Relaxed structures from a DFT study of Zr(NMe2)4 adsorbed on Mo(110), with half a layer of O in threefold hollows (2×1)

They can include metastable forms and reference structures, such as a clean host or a free molecule. Learned potentials proposed many of the starting structures, and made any amorphous part.

A slab (C8H24Mo64N4O8Zr), relaxed in r2SCAN+rVV10 with the first 32 atoms held:
109
Lattice="10.8912 0 0 -3.6304 10.2683 0 0 0 32" pbc="T T F"
Mo 0.908 1.284 5
Mo 3.63 1.284 5
Mo 6.353 1.284 5
Mo 9.076 1.284 5
Mo 0 3.851 5
Mo 2.723 3.851 5
Mo 5.446 3.851 5
Mo 8.168 3.851 5
Mo -0.908 6.418 5
Mo 1.815 6.418 5
Mo 4.538 6.418 5
Mo 7.261 6.418 5
Mo -1.815 8.985 5
Mo 0.908 8.985 5
Mo 3.63 8.985 5
Mo 6.353 8.985 5
Mo 0 0 7.223
Mo 2.723 0 7.223
Mo 5.446 0 7.223
Mo 8.168 0 7.223
Mo -0.908 2.567 7.223
Mo 1.815 2.567 7.223
Mo 4.538 2.567 7.223
Mo 7.261 2.567 7.223
Mo -1.815 5.134 7.223
Mo 0.908 5.134 7.223
Mo 3.63 5.134 7.223
Mo 6.353 5.134 7.223
Mo -2.723 7.701 7.223
Mo 0 7.701 7.223
Mo 2.723 7.701 7.223
Mo 5.446 7.701 7.223
Mo 3.608 1.289 9.416
Mo 9.053 1.299 9.421
Mo 2.714 3.875 9.443
Mo 8.141 3.874 9.436
Mo 1.831 6.415 9.446
Mo 7.263 6.419 9.447
Mo 0.892 9.005 9.419
Mo 6.335 9.013 9.406
Mo 0.902 1.293 9.477
Mo 6.344 1.291 9.481
Mo -0.02 3.876 9.483
Mo 5.42 3.875 9.49
Mo -0.902 6.427 9.486
Mo 4.552 6.421 9.499
Mo -1.823 8.995 9.468
Mo 3.62 8.995 9.477
Mo 5.333 0.066 11.628
Mo 10.78 0.066 11.632
Mo 4.386 2.639 11.591
Mo 9.825 2.643 11.596
Mo 2.618 7.771 11.6
Mo 8.067 7.836 11.582
Mo 1.794 2.514 11.674
Mo 7.225 2.529 11.678
Mo 0.906 5.086 11.675
Mo 6.423 5.156 11.724
Mo 0.023 7.653 11.67
Mo 5.456 7.69 11.652
Mo -0.881 10.243 11.681
Mo 4.549 10.244 11.686
Mo 8.933 5.156 11.759
Mo 3.457 5.1 11.878
O 1.286 0.89 12.815
O 6.748 0.902 12.816
O 0.355 3.447 12.794
O -0.436 6.054 12.849
O -1.362 8.627 12.793
O 4.053 8.617 12.8
O 5.79 3.465 12.898
O 5.085 6.14 12.949
N 7.752 5.283 13.776
H 7.502 7.389 13.964
N 3.23 4.784 14.137
H 2.965 2.682 14.318
H 8.142 3.231 14.254
H 1.506 5.998 14.438
C 8.046 6.567 14.449
H -1.778 6.795 14.426
H 3.043 6.897 14.369
H -1.359 4.321 14.48
H 4.853 1.681 14.555
H 1.509 3.627 14.631
C 8.442 4.233 14.569
Zr 5.45 4.813 14.674
C 2.568 5.976 14.714
C 2.594 3.611 14.759
H 5.503 7.911 14.82
H 6.192 1.112 15.537
C 5.306 1.76 15.544
H 7.714 6.542 15.494
H 8.2 4.345 15.635
H 2.814 3.587 15.835
H 2.63 5.955 15.809
N 5.658 3.13 15.858
C 5.301 7.698 15.87
N 5.247 6.27 16.128
H 4.341 8.176 16.114
H 4.593 1.354 16.278
H 6.075 8.19 16.477
H 7.289 2.54 17.058
C 6.39 3.172 17.11
H 6.713 4.186 17.356
C 4.824 6.037 17.497
H 4.631 4.98 17.68
H 3.897 6.588 17.713
H 5.782 2.804 17.95
H 5.576 6.382 18.223

A slab (C8H24Mo64N4O8Zr), relaxed in r2SCAN+rVV10 with the first 32 atoms held:
109
Lattice="10.8912 0 0 -3.6304 10.2683 0 0 0 32" pbc="T T F"
Mo 0.908 1.284 5
Mo 3.63 1.284 5
Mo 6.353 1.284 5
Mo 9.076 1.284 5
Mo 0 3.851 5
Mo 2.723 3.851 5
Mo 5.446 3.851 5
Mo 8.168 3.851 5
Mo -0.908 6.418 5
Mo 1.815 6.418 5
Mo 4.538 6.418 5
Mo 7.261 6.418 5
Mo -1.815 8.985 5
Mo 0.908 8.985 5
Mo 3.63 8.985 5
Mo 6.353 8.985 5
Mo 0 0 7.223
Mo 2.723 0 7.223
Mo 5.446 0 7.223
Mo 8.168 0 7.223
Mo -0.908 2.567 7.223
Mo 1.815 2.567 7.223
Mo 4.538 2.567 7.223
Mo 7.261 2.567 7.223
Mo -1.815 5.134 7.223
Mo 0.908 5.134 7.223
Mo 3.63 5.134 7.223
Mo 6.353 5.134 7.223
Mo -2.723 7.701 7.223
Mo 0 7.701 7.223
Mo 2.723 7.701 7.223
Mo 5.446 7.701 7.223
Mo 3.635 1.28 9.444
Mo 9.041 1.315 9.443
Mo 2.712 3.867 9.408
Mo 1.804 6.443 9.422
Mo 7.242 6.431 9.412
Mo 0.89 9.003 9.442
Mo 6.33 8.997 9.414
Mo 0.894 1.305 9.469
Mo 6.342 1.287 9.485
Mo 0.011 3.863 9.486
Mo 5.467 3.852 9.48
Mo 8.168 3.857 9.458
Mo -0.912 6.428 9.466
Mo 4.53 6.422 9.475
Mo -1.821 8.994 9.474
Mo 3.606 9.011 9.492
Mo 10.737 0.092 11.585
Mo 4.438 2.682 11.575
Mo 3.533 5.207 11.616
Mo 8.966 5.25 11.607
Mo 8.045 7.737 11.61
Mo 2.601 7.79 11.612
Mo 1.853 2.547 11.671
Mo 9.915 2.624 11.74
Mo 0.941 5.102 11.662
Mo 6.337 5.057 11.683
Mo 0.008 7.668 11.663
Mo 5.469 7.655 11.676
Mo -0.942 10.21 11.672
Mo 4.515 10.226 11.672
Mo 5.245 0.05 11.831
Mo 7.343 2.56 11.81
O 1.284 0.904 12.779
O -0.445 6.055 12.797
O 4.964 6.052 12.803
O -1.467 8.564 12.791
O 4.069 8.585 12.805
O 0.52 3.516 12.857
O 6.838 0.852 12.989
O 5.858 3.393 13.041
N 8.776 2.83 13.535
H 8.225 4.886 13.751
H 9.094 0.798 14.122
N 4.563 -0.001 14.179
C 8.712 4.067 14.313
H 4.018 4.67 14.26
H 2.514 8.845 14.327
C 9.356 1.811 14.436
H 0.875 8.158 14.409
H -0.443 1.899 14.461
H 2.75 1.06 14.556
Zr 5.676 1.872 14.55
H -1.183 4.4 14.622
H -1.035 9.564 14.623
C 1.504 9.015 14.697
C 3.249 0.139 14.849
H 2.506 4.014 14.936
C 3.565 4.233 15.148
H 8.087 3.924 15.206
H 8.974 1.963 15.446
N 4.29 3.049 15.559
H 3.908 9.841 15.592
H 1.533 9.035 15.796
H 3.407 0.153 15.934
H 3.588 5.002 15.935
N 6.792 1.44 16.241
C 7.508 0.2 16.483
H 8.549 0.388 16.785
H 2.717 2.347 16.791
C 3.784 2.61 16.849
H 4.326 1.737 17.217
H 6.419 3.275 17.2
H 3.41 9.891 17.294
C 6.973 2.349 17.358
H 8.036 2.605 17.494
H 3.881 3.409 17.598
H 6.631 1.9 18.301

A slab (C8H24Mo64N4O8Zr), relaxed in rev-vdW-DF2 with the first 32 atoms held:
109
Lattice="10.9054 0 0 -3.6351 10.2817 0 0 0 32.0416" pbc="T T F"
Mo 0.909 1.286 5.007
Mo 3.635 1.286 5.007
Mo 6.361 1.286 5.007
Mo 9.088 1.286 5.007
Mo 0 3.856 5.007
Mo 2.727 3.856 5.007
Mo 5.453 3.856 5.007
Mo 8.179 3.856 5.007
Mo -0.909 6.426 5.007
Mo 1.817 6.426 5.007
Mo 4.544 6.426 5.007
Mo 7.27 6.426 5.007
Mo -1.817 8.997 5.007
Mo 0.909 8.997 5.007
Mo 3.635 8.997 5.007
Mo 6.361 8.997 5.007
Mo 0 0 7.232
Mo 2.727 0 7.232
Mo 5.453 0 7.232
Mo 8.179 0 7.232
Mo -0.909 2.57 7.232
Mo 1.817 2.57 7.232
Mo 4.544 2.57 7.232
Mo 7.27 2.57 7.232
Mo -1.817 5.141 7.232
Mo 0.909 5.141 7.232
Mo 3.635 5.141 7.232
Mo 6.361 5.141 7.232
Mo -2.727 7.711 7.232
Mo 0 7.711 7.232
Mo 2.727 7.711 7.232
Mo 5.453 7.711 7.232
Mo 3.611 1.292 9.426
Mo 9.063 1.301 9.43
Mo 8.149 3.881 9.447
Mo 0.892 9.018 9.43
Mo 6.341 9.025 9.417
Mo 0.901 1.295 9.488
Mo 6.35 1.292 9.492
Mo -0.023 3.88 9.494
Mo 2.717 3.882 9.454
Mo 5.429 3.882 9.502
Mo -0.904 6.436 9.495
Mo 1.833 6.423 9.457
Mo 4.555 6.425 9.516
Mo 7.27 6.428 9.459
Mo -1.826 9.007 9.479
Mo 3.624 9.006 9.489
Mo 5.336 0.074 11.64
Mo 10.79 0.077 11.646
Mo 9.835 2.649 11.611
Mo 4.385 2.65 11.608
Mo 2.622 7.786 11.615
Mo 8.079 7.849 11.598
Mo 1.788 2.523 11.687
Mo 7.225 2.538 11.687
Mo 0.898 5.096 11.684
Mo 6.418 5.166 11.743
Mo 0.017 7.669 11.679
Mo 5.46 7.705 11.666
Mo -0.89 10.262 11.69
Mo 4.547 10.264 11.694
Mo 8.941 5.176 11.771
Mo 3.453 5.112 11.908
O 1.295 0.893 12.841
O 6.763 0.906 12.839
O 0.355 3.452 12.817
O -1.359 8.641 12.818
O 4.065 8.635 12.824
O 5.799 3.469 12.918
O -0.432 6.064 12.872
O 5.085 6.153 12.976
N 7.77 5.285 13.8
H 7.518 7.399 14.003
N 3.203 4.839 14.18
H 8.143 3.216 14.26
H 2.861 2.738 14.375
H 3.076 6.97 14.388
H 4.73 1.712 14.53
H -1.361 4.301 14.518
H 1.505 6.109 14.465
C 8.065 6.567 14.485
H -1.764 6.797 14.465
C 8.445 4.221 14.593
H 1.435 3.746 14.695
Zr 5.438 4.813 14.7
C 2.574 6.06 14.745
C 2.528 3.689 14.817
H 5.49 7.91 14.866
H 6.076 1.062 15.478
C 5.209 1.749 15.518
H 7.734 6.531 15.539
H 8.191 4.326 15.666
H 2.634 6.049 15.849
N 5.62 3.1 15.861
H 2.757 3.667 15.899
C 5.327 7.691 15.93
N 5.262 6.257 16.183
H 4.379 8.186 16.22
H 4.488 1.348 16.26
H 6.14 8.171 16.511
H 7.248 2.409 17.029
C 6.37 3.083 17.108
H 6.74 4.083 17.378
C 4.884 6.019 17.569
H 4.696 4.955 17.758
H 3.957 6.573 17.819
H 5.752 2.715 17.952
H 5.665 6.368 18.276

A slab (C8H24Mo64N4O8Zr), relaxed in vdW-DF2 with the first 32 atoms held:
109
Lattice="11.1831 0 0 -3.7277 10.5435 0 0 0 32.8576" pbc="T T F"
Mo 0.932 1.318 5.134
Mo 3.727 1.318 5.134
Mo 6.523 1.318 5.134
Mo 9.319 1.318 5.134
Mo 0 3.954 5.134
Mo 2.796 3.954 5.134
Mo 5.592 3.954 5.134
Mo 8.387 3.954 5.134
Mo -0.932 6.59 5.134
Mo 1.864 6.59 5.134
Mo 4.66 6.59 5.134
Mo 7.456 6.59 5.134
Mo -1.864 9.226 5.134
Mo 0.932 9.226 5.134
Mo 3.727 9.226 5.134
Mo 6.523 9.226 5.134
Mo 0 0 7.417
Mo 2.796 0 7.417
Mo 5.592 0 7.417
Mo 8.387 0 7.417
Mo -0.932 2.636 7.417
Mo 1.864 2.636 7.417
Mo 4.66 2.636 7.417
Mo 7.456 2.636 7.417
Mo -1.864 5.272 7.417
Mo 0.932 5.272 7.417
Mo 3.727 5.272 7.417
Mo 6.523 5.272 7.417
Mo -2.796 7.907 7.417
Mo 0 7.907 7.417
Mo 2.796 7.907 7.417
Mo 5.592 7.907 7.417
Mo 0.924 1.325 9.731
Mo 3.708 1.324 9.675
Mo 6.513 1.324 9.74
Mo 9.293 1.333 9.679
Mo -0.023 3.981 9.737
Mo 2.784 3.986 9.693
Mo 5.574 3.979 9.731
Mo 8.369 3.979 9.682
Mo -0.923 6.595 9.743
Mo 1.888 6.586 9.704
Mo 7.474 6.599 9.684
Mo -1.869 9.24 9.723
Mo 0.911 9.249 9.668
Mo 3.72 9.236 9.733
Mo 6.497 9.257 9.656
Mo 4.669 6.599 9.751
Mo 5.46 0.057 11.945
Mo 11.049 0.06 11.946
Mo 4.472 2.742 11.902
Mo 10.046 2.75 11.913
Mo 6.525 5.249 11.928
Mo 2.676 7.99 11.906
Mo 8.266 8.041 11.881
Mo 1.84 2.566 11.981
Mo 7.417 2.593 12.004
Mo 0.939 5.212 11.992
Mo 0.037 7.849 11.978
Mo 5.623 7.88 11.966
Mo -0.891 10.506 12.002
Mo 4.682 10.51 12.007
Mo 9.1 5.277 12.176
Mo 3.511 5.205 12.299
O 1.305 0.897 13.132
O 6.906 0.913 13.142
O 0.368 3.519 13.119
O -1.412 8.835 13.107
O 4.171 8.829 13.124
O 5.975 3.588 13.241
O -0.43 6.217 13.166
O 5.316 6.285 13.296
N 8.146 5.365 14.479
N 3.391 4.911 14.585
H 7.982 7.494 14.668
H 3.124 2.793 14.784
H 3.186 7.041 14.838
H 8.636 3.305 14.86
H 5.108 1.826 15.017
H -1.169 4.417 15.014
H 1.657 6.136 14.95
H -1.584 6.87 15.01
H 1.652 3.73 15.062
Zr 5.766 4.969 15.097
C 8.532 6.667 15.122
C 2.735 3.719 15.21
C 8.94 4.3 15.19
C 2.726 6.119 15.194
H 5.854 8.099 15.197
H 6.461 1.23 15.971
C 5.579 1.885 15.995
H 8.29 6.649 16.191
C 5.621 7.922 16.246
N 5.958 3.272 16.319
H 2.936 3.707 16.29
H 8.78 4.367 16.274
H 2.819 6.092 16.285
N 5.547 6.478 16.544
H 4.661 8.415 16.455
H 4.878 1.485 16.742
H 6.39 8.415 16.858
H 7.518 2.623 17.612
C 6.65 3.298 17.623
H 7.012 4.299 17.864
C 5.124 6.289 17.945
H 4.203 6.853 18.149
H 4.926 5.241 18.161
H 5.987 2.969 18.435
H 5.889 6.652 18.649
